Relaxed structures: P4/mmm TiAlN2(110) [rock salt (100)] on R-3m B6O(10-11)

4 cells of TiAlN2(110) on 3 of B6O(10-11), with [001] along [10-1-2]; the film is strained by +3.9% and −2.5% in the plane and −0.1% along its normal. The learned potential PET-MAD placed the film on the substrate, for up to three pairs of terminations. DFT then relaxed up to 6 Å on each side of the interface, with the rest of the substrate held and the rest of the film rigid, and the same atoms of each slab alone.

The interface (24 Al, 144 B, 48 N, 24 O and 24 Ti atoms), relaxed in r2SCAN+rVV10:
264
Lattice="7.4477 4.5773 0 -7.9436 4.5773 0 0 0 43.2" pbc="T T F"
O -7.291 4.977 7.318
O -2.161 4.977 7.318
O 2.97 4.977 7.318
B -1.438 2.268 7.623
B -5.201 3.11 7.63
B -0.07 3.11 7.63
B 5.06 3.109 7.63
B -4.251 6.845 7.623
B 0.879 6.845 7.623
B 0.027 1.421 8.037
B -6.663 3.957 8.036
B -1.533 3.957 8.036
B 3.598 3.957 8.036
B -2.786 5.998 8.037
B 2.344 5.998 8.037
B -1.545 1.151 8.934
B -4.144 2.707 8.922
B -2.483 2.679 8.934
B 0.987 2.707 8.922
B 2.647 2.679 8.934
B -5.084 4.234 8.922
B 0.046 4.234 8.922
B 5.177 4.234 8.922
B -4.358 5.728 8.934
B 0.772 5.728 8.934
B -1.827 7.284 8.922
B -0.166 7.256 8.934
B -0.023 1.477 9.807
B -6.636 3.888 9.808
B -1.506 3.888 9.808
B 3.624 3.888 9.808
B -2.837 6.055 9.807
B 2.294 6.055 9.807
B -5.14 3.147 10.327
B -0.01 3.147 10.327
B 5.121 3.147 10.327
B -1.53 2.213 10.363
B 3.6 2.213 10.363
B 0.787 6.791 10.363
O 0.68 0.417 10.575
O -2.133 4.995 10.575
O 2.997 4.995 10.575
O -4.499 3.542 11.616
O 0.632 3.542 11.616
O 5.762 3.541 11.616
B -2.272 1.757 11.81
B 2.858 1.757 11.81
B 0.045 6.334 11.81
B 1.319 0.811 11.852
B -1.494 5.388 11.852
B 3.636 5.388 11.852
B -3.79 2.481 12.384
B 1.341 2.481 12.384
B -5.124 4.653 12.384
B 0.006 4.653 12.384
B 5.137 4.653 12.384
B -1.472 7.059 12.384
B -1.34 1.285 13.252
B 0.348 1.258 13.271
B -2.272 2.801 13.252
B 2.858 2.801 13.252
B -6.664 4.319 13.271
B -1.533 4.319 13.271
B 3.597 4.319 13.271
B -2.465 5.836 13.271
B 2.665 5.836 13.271
B -4.153 5.862 13.252
B 0.977 5.862 13.252
B 0.045 7.379 13.252
B -3.811 2.468 14.138
B 1.319 2.468 14.138
B -5.146 4.64 14.138
B -0.016 4.64 14.138
B 5.115 4.64 14.138
B -1.494 7.045 14.138
B 1.28 0.787 14.712
B -2.311 1.733 14.671
B 2.819 1.733 14.671
B -1.533 5.364 14.712
B 3.597 5.364 14.712
B 0.006 6.31 14.671
O -4.437 3.579 14.906
O 0.693 3.579 14.906
O 5.824 3.579 14.906
O -1.685 2.117 15.966
O 3.445 2.117 15.966
O 0.632 6.695 15.966
B 0.541 0.333 16.16
B -3.811 3.964 16.202
B 1.319 3.964 16.202
B 6.45 3.964 16.202
B -2.272 4.91 16.16
B 2.858 4.91 16.16
B -0.976 1.057 16.735
B -2.311 3.229 16.735
B 2.819 3.229 16.735
B -3.789 5.634 16.735
B 1.341 5.634 16.735
B 0.006 7.806 16.735
B 0.541 1.377 17.602
B -3.85 2.895 17.621
B 1.28 2.895 17.621
B -6.47 4.438 17.602
B -4.782 4.412 17.621
B -1.34 4.438 17.602
B 0.348 4.412 17.621
B 3.791 4.438 17.602
B 5.478 4.412 17.621
B -2.272 5.955 17.602
B 2.858 5.955 17.602
B -1.533 7.472 17.621
B -0.998 1.044 18.488
B -2.333 3.215 18.488
B 2.798 3.215 18.488
B -3.811 5.621 18.488
B 1.319 5.621 18.488
B -0.016 7.793 18.488
B 0.502 0.309 19.021
B -2.311 4.886 19.021
B 2.819 4.886 19.021
B -3.851 3.94 19.062
B 1.28 3.94 19.062
B 6.41 3.94 19.062
O -1.624 2.155 19.256
O 3.507 2.155 19.256
O 0.693 6.732 19.256
O 1.177 0.723 20.268
O -1.702 5.252 20.335
O 3.421 5.265 20.335
B -0.984 2.53 20.542
B -4.568 3.476 20.523
B 0.542 3.509 20.523
B 5.658 3.478 20.507
B 1.317 7.133 20.542
B 4.114 2.529 20.563
B 0.533 1.816 21.045
B -6.083 4.232 21.045
B -0.983 4.191 21.113
B 4.138 4.199 21.084
B -2.329 6.374 21.084
B 2.799 6.385 21.114
B -0.999 1.434 21.913
B 5.672 4.523 21.948
B -1.347 7.595 21.948
B 0.332 7.616 21.914
B -1.956 2.923 21.98
B -3.651 2.994 22.007
B 1.474 3.039 21.952
B 3.155 2.973 21.989
B -4.566 4.52 21.952
B 0.525 4.545 22.006
B -3.867 6.05 21.99
B 1.229 6.089 21.982
B 0.528 1.773 22.776
B -6.122 4.248 22.776
B 4.137 4.211 22.816
B -2.319 6.367 22.817
B -1.02 4.145 22.875
B 2.742 6.373 22.878
B -0.971 2.417 23.353
B 0.537 3.388 23.445
B -4.676 3.529 23.446
B 5.672 3.486 23.393
B 1.223 7.198 23.355
O 1.331 0.818 23.544
B 4.169 2.564 23.464
O -1.815 5.191 23.56
O 3.314 5.189 23.561
N 1.211 3.36 24.87
N -4.391 4.147 24.871
N 3.831 2.374 25.055
Al -1.302 1.657 25.231
Al 2.81 4.404 25.15
Al -2.73 5.083 25.153
Al 0.387 7.245 25.229
Ti -5.777 5.906 25.302
Ti 5.767 3.549 25.661
N 7.432 4.569 25.805
N 4.583 5.234 25.806
N -1.209 6.302 25.808
Ti -3.962 2.456 25.858
N -1.856 3.48 25.946
Ti -0.082 4.511 25.861
N 1.767 5.918 25.945
N -5.882 5.843 27.628
Al 0.254 0.157 27.656
Al -1.965 3.477 27.84
Ti 4.622 5.211 27.849
Al 1.716 5.829 27.841
N -3.841 2.404 27.858
N 5.524 3.395 27.869
N -0.087 4.643 27.863
Ti -1.202 6.352 27.85
N -0.901 1.749 28.011
Ti 0.987 2.931 27.972
Ti -4.883 4.131 27.974
N 2.788 4.067 28.003
N -3.055 5.226 28.003
Al -4.105 6.934 28.006
N 0.654 7.559 28.01
Ti 1.959 1.203 29.94
Al -0.944 1.76 29.936
Ti -3.849 2.368 29.899
Ti 5.736 3.527 29.919
Ti -0.118 4.652 29.898
Al 0.645 7.517 29.936
N 0.121 0.075 30.024
N 0.941 2.943 29.97
N -1.978 3.503 29.98
N -4.892 4.087 29.969
Al 2.801 4.098 29.963
Al -3.019 5.225 29.963
N 4.657 5.216 29.976
N 1.736 5.805 29.978
N -1.188 6.376 29.977
N -4.109 6.933 30.016
Al 0.128 0.078 32.011
N 1.979 1.216 32.01
N -0.933 1.791 32.02
N -3.854 2.361 32.01
Al 3.852 2.366 32.011
Ti 0.93 2.936 32.039
Al -1.982 3.511 32.011
N 5.703 3.505 32.01
Ti -4.904 4.08 32.039
N 2.791 4.08 32.02
N -0.131 4.649 32.01
N -3.042 5.224 32.02
Ti 4.654 5.225 32.039
Al 1.742 5.8 32.011
Ti -1.18 6.369 32.039
N 0.681 7.513 32.02
N 0.121 0.075 34.037
Ti 1.985 1.22 34.041
Ti -3.849 2.364 34.041
N 3.845 2.363 34.037
N -1.988 3.508 34.037
Ti 5.708 3.509 34.041
Ti -0.125 4.653 34.041
N 1.735 5.796 34.037
Al -0.932 1.792 34.061
N 0.926 2.934 34.1
N -4.907 4.079 34.1
Al 2.792 4.081 34.061
Al -3.042 5.226 34.061
N 4.65 5.223 34.1
N -1.184 6.367 34.1
Al 0.682 7.514 34.061
Al 0.13 0.08 36.036
Al 3.854 2.369 36.036
Al -1.98 3.513 36.036
Al 1.744 5.802 36.036
N -0.938 1.79 36.065
Ti 0.931 2.937 36.05
Ti -4.903 4.082 36.05
N 2.786 4.078 36.065
N -3.048 5.223 36.065
Ti 4.655 5.226 36.05
Ti -1.179 6.37 36.05
N 0.676 7.511 36.065
N 1.972 1.213 36.268
N -3.861 2.357 36.268
N 5.696 3.502 36.268
N -0.138 4.646 36.268

The strained slab of P4/mmm TiAlN2(110) [rock salt (100)] alone (24 Al, 48 N and 24 Ti atoms), relaxed in r2SCAN+rVV10:
96
Lattice="7.4477 4.5773 0 -7.9436 4.5773 0 0 0 24" pbc="T T F"
N 1.026 2.993 6.703
N -4.809 4.137 6.703
N 4.749 5.282 6.703
N -1.084 6.426 6.703
Al -0.839 1.847 6.937
Ti -3.756 2.419 6.923
N -1.892 3.565 6.914
Al 2.886 4.136 6.937
N -7.726 4.71 6.914
Ti -0.031 4.708 6.922
Al -2.949 5.28 6.937
Ti -5.866 5.853 6.923
N 1.832 5.854 6.914
N -4.001 6.998 6.914
Al 0.776 7.57 6.937
Ti -2.141 8.141 6.923
N -0.838 1.848 8.934
N -3.754 2.421 8.881
Ti 1.025 2.993 8.906
Al -1.893 3.564 8.916
Ti -4.809 4.137 8.906
N 2.886 4.137 8.934
Al -7.727 4.708 8.916
N -0.03 4.709 8.881
N -2.948 5.281 8.934
Ti 4.748 5.281 8.906
N -5.864 5.854 8.881
Al 1.83 5.853 8.916
Ti -1.085 6.426 8.906
Al -4.003 6.997 8.916
N 0.776 7.57 8.934
N -2.14 8.142 8.881
Ti -3.754 2.42 10.921
Ti -0.03 4.709 10.921
Ti -5.864 5.853 10.921
Ti -2.14 8.142 10.921
Al -0.837 1.848 10.973
N 1.024 2.992 10.975
N -1.893 3.564 10.963
N -4.81 4.136 10.975
Al 2.887 4.137 10.973
N -7.726 4.708 10.963
Al -2.947 5.281 10.973
N 4.747 5.281 10.975
N 1.831 5.853 10.963
N -1.086 6.425 10.975
N -4.003 6.997 10.963
Al 0.777 7.57 10.973
N -0.838 1.848 13.021
N -3.76 2.418 13.01
Ti 1.025 2.993 13.039
Al -1.887 3.568 13.011
Ti -4.809 4.137 13.039
N 2.886 4.137 13.021
Al -7.721 4.712 13.011
N -0.036 4.706 13.01
N -2.947 5.281 13.021
Ti 4.749 5.281 13.039
N -5.869 5.851 13.01
Al 1.837 5.856 13.011
Ti -1.085 6.426 13.039
Al -3.997 7.001 13.011
N 0.776 7.569 13.021
N -2.146 8.139 13.01
Ti -3.754 2.421 15.041
N -1.893 3.565 15.037
N -7.727 4.709 15.037
Ti -0.03 4.71 15.041
Ti -5.864 5.854 15.041
N 1.83 5.853 15.037
N -4.003 6.998 15.037
Ti -2.14 8.143 15.041
Al -0.837 1.849 15.061
N 1.021 2.991 15.1
N -4.812 4.136 15.1
Al 2.887 4.138 15.061
Al -2.947 5.282 15.061
N 4.745 5.28 15.1
N -1.089 6.424 15.1
Al 0.777 7.571 15.061
Al -1.885 3.57 17.037
Al -7.719 4.714 17.037
Al 1.839 5.859 17.037
Al -3.995 7.003 17.037
N -0.843 1.847 17.066
Ti 1.026 2.994 17.05
Ti -4.808 4.138 17.05
N 2.881 4.135 17.066
N -2.953 5.279 17.066
Ti 4.75 5.283 17.05
Ti -1.084 6.427 17.05
N 0.771 7.568 17.066
N 2.067 1.27 17.268
N -3.766 2.414 17.268
N 5.791 3.558 17.268
N -0.043 4.703 17.268
